Relaxed point defects in Ge3Si37C40 (Cm)

Each is one defect in a periodic cell, named by the atoms that it adds and removes. Nearby atoms may have rearranged, and its site needn't be the most stable one. Unless it was free, the lattice is the bulk crystal's, which may come from another functional.

B in place of one C atom (BC79Ge6Si74, charge +1, atomic moments summing to 1.3 μB), loosely relaxed in r2SCAN+rVV10:
160
Lattice="10.6908 0 -0.0001 0 12.3443 0 -1.7817 0 12.626" pbc="T T T"
C 0.032 -0.001 1.848
C 5.354 0 1.897
C 2.684 1.537 1.878
C 8.008 1.559 1.872
C -0.002 3.075 1.887
C 5.343 3.096 1.892
C 2.666 4.623 1.889
C 8.025 4.636 1.88
C 0.007 6.172 1.897
C 5.349 6.172 1.887
C 2.668 7.722 1.888
C 8.025 7.703 1.877
C 5.344 9.247 1.889
C -0.001 9.268 1.884
C 2.687 10.808 1.876
C 8.005 10.775 1.858
Si 8.93 12.326 2.403
Si 3.573 0.001 2.516
Si 0.906 1.539 2.496
Si 6.232 1.553 2.511
Si 3.557 3.079 2.507
Si 8.907 3.092 2.501
Si 0.884 4.616 2.507
Si 6.25 4.634 2.507
Si 3.56 6.173 2.482
Si 8.918 6.17 2.515
Si 0.885 7.728 2.505
Si 6.251 7.71 2.504
Si 8.905 9.246 2.492
Si 3.561 9.267 2.503
Si 0.91 10.805 2.49
Si 6.233 10.79 2.506
B 8.877 0.015 4.319
C 3.553 6.171 4.339
C 3.586 0.001 4.414
C 0.971 1.529 4.383
C 6.182 1.624 4.394
C 3.523 3.031 4.39
C 8.867 3.15 4.387
C 0.846 4.56 4.391
C 6.305 4.646 4.388
C 8.927 6.172 4.412
C 6.305 7.699 4.387
C 0.847 7.786 4.389
C 8.864 9.196 4.38
C 3.529 9.312 4.386
C 6.184 10.722 4.39
C 0.972 10.819 4.378
Si 1.82 0.004 5.049
Si 1.78 3.081 5.049
Ge 1.751 6.174 5.05
Si 7.158 6.175 5.047
Ge 4.465 7.729 5.049
Si 9.794 7.71 5.048
Si 7.119 9.241 5.048
Si 1.783 9.269 5.045
Ge 7.059 0.004 5.102
Si 4.433 1.545 5.053
Ge 9.834 1.594 5.09
Si 7.121 3.11 5.05
Ge 4.464 4.619 5.05
Si 9.794 4.639 5.052
Ge 9.839 10.748 5.071
Si 4.435 10.805 5.051
C 1.78 0.001 6.941
C 4.45 1.545 6.946
C 1.778 3.09 6.944
C 7.124 3.087 6.944
C -0.892 4.632 6.944
C 7.125 6.173 6.941
C -0.892 7.719 6.94
C 1.78 9.259 6.938
C 7.127 9.259 6.942
C 4.453 10.8 6.944
C -0.89 1.553 7.046
C 4.452 4.631 7.019
C 1.779 6.174 7.019
C 4.454 7.714 7.018
C -0.893 10.804 7.033
C 7.107 0.002 7.056
Si 0.012 0.004 7.617
Si 5.321 0.002 7.612
Si 2.669 1.547 7.582
Si 8.007 1.556 7.622
Si 0.006 3.106 7.607
Si 5.345 3.081 7.597
Si 2.669 4.626 7.612
Si 8.016 4.631 7.58
Si -0.008 6.175 7.598
Si 5.353 6.172 7.61
Si 2.67 7.721 7.61
Si 8.016 7.714 7.579
Si 0.008 9.244 7.6
Si 5.347 9.265 7.596
Si 2.671 10.802 7.58
Si 8.006 10.794 7.618
C 0.006 0.001 9.499
C 5.33 0 9.497
C 2.669 1.545 9.477
C 8.015 1.548 9.503
C 0.004 3.098 9.492
C 5.346 3.081 9.488
C 2.671 4.627 9.498
C 8.018 4.628 9.476
C -0.007 6.174 9.488
C 5.351 6.172 9.496
C 2.672 7.719 9.496
C 8.019 7.714 9.473
C 0.004 9.251 9.486
C 5.348 9.263 9.486
C 2.67 10.8 9.474
C 8.016 10.796 9.501
Si 1.787 0 10.106
Si 7.121 -0.001 10.109
Si -0.887 1.549 10.107
Si 4.448 1.543 10.109
Si 1.783 3.087 10.113
Si 7.126 3.089 10.108
Si -0.894 4.632 10.11
Si 4.456 4.628 10.109
Si 1.779 6.174 10.112
Si 7.132 6.171 10.104
Si -0.895 7.714 10.107
Si 4.457 7.717 10.109
Si 1.784 9.259 10.109
Si 7.128 9.253 10.106
Si -0.887 10.797 10.106
Si 4.448 10.799 10.108
C 1.789 0 11.99
C -0.884 1.548 11.986
C 4.449 1.545 11.994
C 1.783 3.086 11.995
C 7.128 3.089 11.991
C -0.893 4.628 11.996
C 4.457 4.628 11.995
C 1.779 6.171 11.998
C 7.134 6.17 11.989
C -0.893 7.715 11.994
C 4.457 7.714 11.993
C 1.783 9.258 11.992
C 7.13 9.25 11.986
C -0.884 10.796 11.985
C 4.447 10.797 11.991
C 7.126 12.342 11.994
Si -1.765 -0.001 12.595
Si 0.898 1.54 12.615
Si 6.232 1.548 12.605
Si 3.563 3.09 12.623
Si 8.909 3.083 12.618
Si 0.888 4.626 12.621
Si 6.24 4.631 12.616
Si -1.78 6.171 12.624
Si 3.566 6.171 12.618
Si 0.889 7.718 12.619
Si 6.241 7.708 12.613
Si -1.781 9.26 12.615
Si 3.563 9.252 12.62
Si 0.899 10.804 12.613
Si 6.231 10.787 12.6
Si 3.566 12.343 12.624

B in place of one C atom (BC79Ge6Si74, atomic moments summing to 0.6 μB), relaxed in r2SCAN+rVV10:
160
Lattice="10.6908 0 -0.0001 0 12.3443 0 -1.7817 0 12.626" pbc="T T T"
C 5.349 0.006 1.895
C 2.675 1.534 1.88
C 7.97 1.582 1.883
C -0.011 3.09 1.89
C 5.322 3.108 1.888
C 2.658 4.625 1.889
C 8.017 4.649 1.877
C 0.004 6.174 1.896
C 5.348 6.176 1.885
C 2.67 7.719 1.887
C 8.03 7.715 1.877
C 5.356 9.243 1.886
C 0.004 9.257 1.883
C 2.721 10.786 1.875
C 8.007 10.803 1.882
B -0.001 12.324 1.869
Si 8.855 0.051 2.506
Si 6.206 1.573 2.512
Si 3.546 3.087 2.514
Si 8.89 3.107 2.507
Si 0.88 4.626 2.517
Si 6.243 4.641 2.507
Si 3.56 6.174 2.485
Si 8.915 6.181 2.518
Si 0.89 7.729 2.513
Si 6.258 7.712 2.506
Si 3.578 9.257 2.508
Si 8.911 9.264 2.503
Si 0.958 10.785 2.529
Si 6.226 10.795 2.511
Si 3.57 12.34 2.519
Si 0.909 1.58 2.562
C 3.553 6.172 4.34
C 3.586 0 4.415
C 8.881 0.008 4.36
C 0.967 1.54 4.427
C 6.184 1.619 4.393
C 3.52 3.035 4.393
C 8.868 3.145 4.389
C 0.844 4.561 4.396
C 6.305 4.648 4.388
C 8.93 6.176 4.412
C 6.311 7.701 4.387
C 0.849 7.786 4.392
C 8.875 9.211 4.385
C 3.533 9.306 4.389
C 6.192 10.733 4.39
C 0.979 10.802 4.415
Si 4.436 1.546 5.045
Si 7.121 3.107 5.041
Ge 4.466 4.617 5.049
Si 9.783 4.634 5.044
Si 7.162 6.174 5.043
Ge 4.471 7.727 5.048
Si 9.787 7.72 5.039
Si 7.128 9.243 5.037
Si 4.441 10.799 5.042
Ge 9.816 10.794 5.04
Ge 7.08 0.005 5.06
Ge 9.804 1.564 5.055
Si 1.781 3.081 5.061
Ge 1.748 6.175 5.052
Si 1.79 9.269 5.052
Si 1.819 12.341 5.053
C 1.783 0 6.947
C 4.45 1.546 6.941
C 7.124 3.087 6.939
C -0.893 4.629 6.94
C 7.126 6.172 6.94
C -0.892 7.716 6.936
C 1.786 9.251 6.946
C 7.126 9.26 6.936
C 4.453 10.798 6.938
C 7.119 0.001 7.025
C -0.894 1.544 7.024
C 1.781 3.093 6.952
C 4.452 4.631 7.021
C 1.78 6.172 7.022
C 4.455 7.712 7.02
C -0.891 10.803 7.015
Si 0.007 -0.001 7.606
Si 5.328 0 7.591
Si 2.67 1.544 7.58
Si 8.009 1.551 7.607
Si 0.001 3.096 7.594
Si 5.347 3.079 7.593
Si 2.668 4.626 7.614
Si 8.016 4.629 7.576
Si -0.011 6.173 7.592
Si 5.354 6.172 7.608
Si 2.67 7.718 7.611
Si 8.017 7.717 7.574
Si 0.005 9.248 7.586
Si 5.349 9.264 7.591
Si 2.672 10.798 7.578
Si 8.013 10.795 7.603
C 5.324 -0.001 9.477
C 2.667 1.544 9.476
C 8.011 1.547 9.491
C 0 3.093 9.482
C 5.344 3.08 9.486
C 2.67 4.625 9.5
C 8.015 4.627 9.475
C -0.009 6.169 9.485
C 5.35 6.17 9.495
C 2.672 7.713 9.497
C 8.017 7.716 9.473
C 0.005 9.244 9.473
C 5.346 9.263 9.485
C 2.669 10.797 9.475
C 8.014 10.796 9.487
C 0.004 12.342 9.489
Si 7.11 -0.001 10.09
Si -0.892 1.545 10.097
Si 4.445 1.542 10.105
Si 1.777 3.083 10.109
Si 7.124 3.085 10.108
Si -0.897 4.627 10.106
Si 4.455 4.626 10.109
Si 1.776 6.17 10.111
Si 7.131 6.172 10.102
Si -0.894 7.713 10.102
Si 4.457 7.716 10.107
Si 1.781 9.255 10.105
Si 7.127 9.259 10.105
Si -0.886 10.789 10.089
Si 4.447 10.801 10.105
Si 1.782 12.342 10.104
C 7.097 0.002 11.959
C -0.89 1.55 11.971
C 4.44 1.546 11.991
C 1.773 3.082 11.993
C 7.122 3.088 11.993
C -0.899 4.625 11.994
C 4.453 4.628 11.993
C 1.776 6.168 11.998
C 7.132 6.172 11.987
C -0.894 7.711 11.99
C 4.458 7.713 11.991
C 1.783 9.252 11.988
C 7.127 9.258 11.99
C -0.879 10.78 11.955
C 4.445 10.799 11.992
C 1.781 12.341 11.989
Si 3.559 0 12.623
Si 0.882 1.533 12.616
Si 6.223 1.544 12.614
Si 3.553 3.09 12.62
Si 8.903 3.075 12.621
Si 0.881 4.623 12.62
Si 6.237 4.634 12.616
Si 3.564 6.172 12.617
Si 8.908 6.171 12.623
Si 0.887 7.716 12.618
Si 6.241 7.714 12.615
Si -1.779 9.262 12.614
Si 3.563 9.252 12.619
Si 0.892 10.796 12.612
Si 6.231 10.803 12.612
Si 8.896 12.32 12.564

B in place of one C atom (BC159Ge12Si148, charge -1), relaxed in r2SCAN+rVV10:
320
Lattice="-8.9091 0 -12.626 10.6908 -12.3443 -0.0001 -10.6908 -12.3443 0.0001" pbc="T T T"
Si -8.908 -18.517 -12.622
Si -14.251 -12.344 -12.622
Si -3.565 -12.344 -12.623
Si -8.908 -6.172 -12.622
C -11.597 -13.908 -10.764
C -8.891 -12.345 -10.767
C -11.597 -10.782 -10.764
C -8.914 -21.613 -10.733
C -11.576 -20.054 -10.744
C -6.246 -20.066 -10.735
C -8.907 -18.517 -10.725
C -3.562 -18.516 -10.739
C -11.576 -16.984 -10.746
C -6.245 -16.967 -10.737
C -14.261 -15.442 -10.735
C -8.914 -15.42 -10.736
C -3.568 -15.442 -10.736
C -16.921 -13.881 -10.743
C -6.229 -13.883 -10.747
C -0.898 -13.894 -10.735
C -14.249 -12.345 -10.725
C -3.56 -12.345 -10.726
C 1.784 -12.345 -10.736
C -16.921 -10.809 -10.743
C -6.229 -10.807 -10.747
C -0.898 -10.796 -10.735
C -8.914 -9.27 -10.736
C -14.261 -9.248 -10.735
C -3.568 -9.248 -10.736
C -11.576 -7.706 -10.746
C -6.245 -7.723 -10.737
C -8.907 -6.173 -10.725
C -3.562 -6.174 -10.739
C -11.576 -4.635 -10.744
C -6.246 -4.624 -10.735
C -8.914 -3.076 -10.733
Si -10.695 -12.345 -10.163
Si -8.005 -23.151 -10.116
Si -5.352 -21.61 -10.114
Si -8.028 -20.072 -10.112
Si -10.687 -18.516 -10.102
Si -5.351 -18.516 -10.14
Si -13.351 -16.978 -10.116
Si -8.029 -16.957 -10.112
Si -2.661 -16.98 -10.117
Si -10.701 -15.433 -10.11
Si -5.353 -15.423 -10.115
Si -0.007 -15.438 -10.115
Si -13.365 -13.901 -10.106
Si -8.01 -13.877 -10.111
Si -2.682 -13.901 -10.113
Si -16.027 -12.345 -10.103
Si -5.343 -12.345 -10.105
Si -0.005 -12.345 -10.139
Si -13.365 -10.789 -10.106
Si -8.01 -10.813 -10.111
Si -2.682 -10.788 -10.113
Si -10.701 -9.256 -10.11
Si -5.353 -9.267 -10.115
Si -0.007 -9.251 -10.115
Si -13.351 -7.712 -10.116
Si -8.029 -7.732 -10.112
Si -2.661 -7.71 -10.117
Si -10.687 -6.173 -10.102
Si -5.351 -6.174 -10.14
Si -8.028 -4.618 -10.112
Si -5.352 -3.08 -10.114
Si -8.005 -1.538 -10.116
C -5.356 -18.517 -8.285
B -10.702 -12.344 -8.269
C -0.011 -12.344 -8.284
C -5.356 -6.172 -8.285
C -5.392 -21.653 -8.233
C -8.066 -20.13 -8.231
C -2.602 -20.043 -8.236
C -10.669 -18.525 -8.208
C -2.598 -16.987 -8.236
C -8.062 -16.905 -8.233
C -10.725 -15.51 -8.232
C -0.037 -15.481 -8.234
C -5.375 -15.383 -8.234
C -13.432 -13.97 -8.229
C -2.717 -13.958 -8.233
C -7.924 -13.888 -8.234
C 2.743 -13.873 -8.234
C -16.018 -12.344 -8.208
C -5.321 -12.344 -8.21
C -7.924 -10.801 -8.234
C 2.743 -10.815 -8.234
C -13.432 -10.718 -8.229
C -2.717 -10.73 -8.233
C -5.375 -9.306 -8.234
C -10.726 -9.178 -8.232
C -0.037 -9.207 -8.234
C -8.062 -7.783 -8.233
C -2.598 -7.701 -8.236
C -10.669 -6.164 -8.207
C -8.066 -4.559 -8.231
C -2.602 -4.645 -8.236
C -5.392 -3.036 -8.234
Si -4.471 -23.141 -7.583
Si -7.132 -21.616 -7.584
Ge -4.443 -20.074 -7.582
Ge -7.162 -18.515 -7.578
Si -1.748 -18.518 -7.584
Si -9.815 -16.976 -7.583
Ge -4.44 -16.962 -7.581
Si 0.875 -16.971 -7.583
Si -12.471 -15.442 -7.588
Si -7.125 -15.415 -7.585
Si -1.783 -15.447 -7.585
Ge -9.785 -13.906 -7.571
Si -4.47 -13.889 -7.584
Ge 0.902 -13.9 -7.58
Ge -12.513 -12.344 -7.569
Si -7.101 -12.344 -7.587
Ge -1.816 -12.344 -7.579
Si 3.598 -12.344 -7.583
Ge -9.785 -10.782 -7.571
Si -4.469 -10.8 -7.584
Ge 0.902 -10.789 -7.58
Si -7.125 -9.274 -7.585
Si -12.471 -9.247 -7.588
Si -1.783 -9.242 -7.585
Si -9.815 -7.712 -7.583
Ge -4.44 -7.726 -7.581
Si 0.875 -7.717 -7.583
Ge -7.162 -6.174 -7.578
Si -1.748 -6.171 -7.584
Ge -4.443 -4.614 -7.582
Si -7.132 -3.072 -7.585
Si -4.471 -1.548 -7.583
C -4.458 -23.143 -5.681
C -1.782 -21.605 -5.683
C -1.783 -18.516 -5.685
C -9.8 -16.975 -5.682
C 0.89 -16.971 -5.685
C -7.126 -15.434 -5.682
C -1.783 -15.428 -5.685
C 3.561 -15.432 -5.684
C -4.455 -13.888 -5.685
C -7.128 -12.344 -5.685
C 3.561 -12.344 -5.684
C -4.455 -10.8 -5.685
C -7.126 -9.255 -5.682
C -1.783 -9.26 -5.685
C 3.561 -9.256 -5.684
C -9.8 -7.713 -5.682
C 0.89 -7.717 -5.685
C -1.783 -6.172 -5.685
C -1.782 -3.083 -5.683
C -4.458 -1.545 -5.681
C -4.455 -20.058 -5.607
C -7.129 -18.517 -5.605
C -4.455 -16.975 -5.607
C -9.791 -13.902 -5.58
C 0.89 -13.886 -5.607
C -12.493 -12.344 -5.578
C -1.784 -12.344 -5.608
C -9.791 -10.786 -5.58
C 0.89 -10.802 -5.607
C -4.455 -7.713 -5.607
C -7.129 -6.171 -5.605
C -4.455 -4.63 -5.607
Si -0.892 -20.063 -5.051
Si -0.892 -16.974 -5.051
Si -6.24 -13.887 -5.051
Si 4.454 -13.889 -5.051
Si -6.24 -10.802 -5.051
Si 4.454 -10.8 -5.051
Si -0.892 -7.714 -5.05
Si -0.892 -4.625 -5.051
Si -3.558 -21.61 -5.035
Si -6.24 -20.064 -5.019
Si -3.556 -18.517 -5.019
Si 1.77 -18.518 -5.034
Si -6.241 -16.967 -5.019
Si -8.905 -15.438 -5.026
Si -3.562 -15.423 -5.034
Si 1.784 -15.438 -5.034
Si -11.582 -13.887 -5.02
Si -0.896 -13.892 -5.019
Si -8.907 -12.344 -5.021
Si -3.575 -12.344 -5.034
Si 1.789 -12.344 -5.019
Si 7.116 -12.344 -5.026
Si -11.582 -10.802 -5.02
Si -0.896 -10.796 -5.019
Si -8.905 -9.25 -5.026
Si -3.562 -9.265 -5.034
Si 1.784 -9.25 -5.034
Si -6.241 -7.722 -5.019
Si -3.556 -6.172 -5.019
Si 1.77 -6.171 -5.034
Si -6.24 -4.624 -5.019
Si -3.558 -3.078 -5.035
C -0.892 -16.973 -3.153
C -6.239 -13.889 -3.151
C 4.451 -13.889 -3.151
C -6.239 -10.799 -3.151
C 4.451 -10.799 -3.151
C -0.892 -7.715 -3.153
C -0.893 -23.142 -3.125
C -3.561 -21.61 -3.138
C -0.891 -20.062 -3.15
C -3.557 -18.517 -3.13
C 1.773 -18.516 -3.138
C -6.237 -16.971 -3.129
C 4.453 -16.97 -3.13
C -8.903 -15.442 -3.13
C -3.562 -15.425 -3.141
C 1.783 -15.437 -3.142
C -0.894 -13.891 -3.132
C -8.902 -12.344 -3.126
C -3.573 -12.344 -3.142
C 1.787 -12.344 -3.132
C 7.111 -12.344 -3.13
C -0.894 -10.797 -3.132
C -3.562 -9.263 -3.141
C 1.783 -9.251 -3.142
C -8.903 -9.246 -3.131
C -6.237 -7.717 -3.129
C 4.453 -7.718 -3.13
C -3.557 -6.171 -3.13
C 1.773 -6.173 -3.138
C -0.891 -4.626 -3.15
C -3.561 -3.078 -3.138
C -0.893 -1.546 -3.125
Si -1.78 -21.605 -2.516
Si -4.451 -20.063 -2.519
Si 0.888 -20.059 -2.515
Si -1.776 -18.519 -2.522
Si 3.559 -18.516 -2.517
Si -4.452 -16.972 -2.518
Si 0.887 -16.974 -2.519
Si -7.128 -15.43 -2.514
Si -1.782 -15.433 -2.519
Si 3.562 -15.43 -2.518
Si -9.797 -13.89 -2.518
Si -4.461 -13.887 -2.52
Si 0.892 -13.891 -2.52
Si 6.231 -13.886 -2.516
Si -7.125 -12.344 -2.521
Si -1.788 -12.344 -2.516
Si 3.567 -12.344 -2.522
Si 8.903 -12.344 -2.516
Si -9.797 -10.798 -2.518
Si -4.461 -10.801 -2.52
Si 0.892 -10.797 -2.52
Si 6.231 -10.802 -2.516
Si -7.128 -9.258 -2.514
Si -1.782 -9.255 -2.519
Si 3.562 -9.258 -2.518
Si -4.452 -7.716 -2.518
Si 0.887 -7.714 -2.519
Si -1.776 -6.17 -2.522
Si 3.559 -6.172 -2.517
Si -4.451 -4.625 -2.519
Si 0.888 -4.629 -2.516
Si -1.78 -3.083 -2.516
C -1.783 -21.601 -0.63
C -4.453 -20.059 -0.633
C 0.886 -20.061 -0.627
C -1.775 -18.518 -0.637
C 3.56 -18.517 -0.629
C -4.452 -16.973 -0.634
C 0.887 -16.973 -0.631
C -7.128 -15.428 -0.63
C -1.781 -15.437 -0.64
C 3.563 -15.43 -0.634
C -4.462 -13.89 -0.637
C 0.894 -13.891 -0.641
C 6.231 -13.89 -0.628
C -7.121 -12.344 -0.635
C -1.786 -12.344 -0.634
C 3.568 -12.344 -0.638
C 8.904 -12.344 -0.625
C -9.798 -10.801 -0.63
C -4.462 -10.799 -0.637
C 0.894 -10.798 -0.641
C 6.231 -10.799 -0.628
C -7.128 -9.26 -0.63
C -1.781 -9.252 -0.64
C 3.563 -9.259 -0.634
C -4.452 -7.715 -0.633
C 0.886 -7.716 -0.631
C -1.775 -6.17 -0.637
C 3.56 -6.172 -0.629
C -4.453 -4.629 -0.633
C 0.886 -4.628 -0.627
C -1.783 -3.088 -0.63
C 0.893 -1.543 -0.63
Si -0.002 -21.607 0
Si -2.67 -20.056 -0.006
Si 2.669 -20.064 -0.002
Si -5.343 -18.516 -0.005
Si -2.669 -16.978 -0.006
Si 2.668 -16.97 -0.004
Si -5.347 -15.434 0
Si -0.003 -15.426 -0.002
Si 5.342 -15.435 -0.001
Si -8.014 -13.883 -0.005
Si -2.68 -13.898 -0.011
Si 2.674 -13.884 -0.007
Si 8.013 -13.892 -0.003
Si -10.69 -12.344 -0.005
Si 0.008 -12.344 -0.014
Si -8.014 -10.806 -0.005
Si -2.68 -10.791 -0.011
Si 2.674 -10.804 -0.006
Si 8.013 -10.797 -0.003
Si -5.347 -9.255 0
Si -0.003 -9.263 -0.002
Si 5.342 -9.254 -0.001
Si -2.669 -7.711 -0.006
Si 2.668 -7.719 -0.004
Si -5.343 -6.173 -0.005
Si -2.67 -4.633 -0.006
Si 2.669 -4.625 -0.002
Si -0.002 -3.082 0
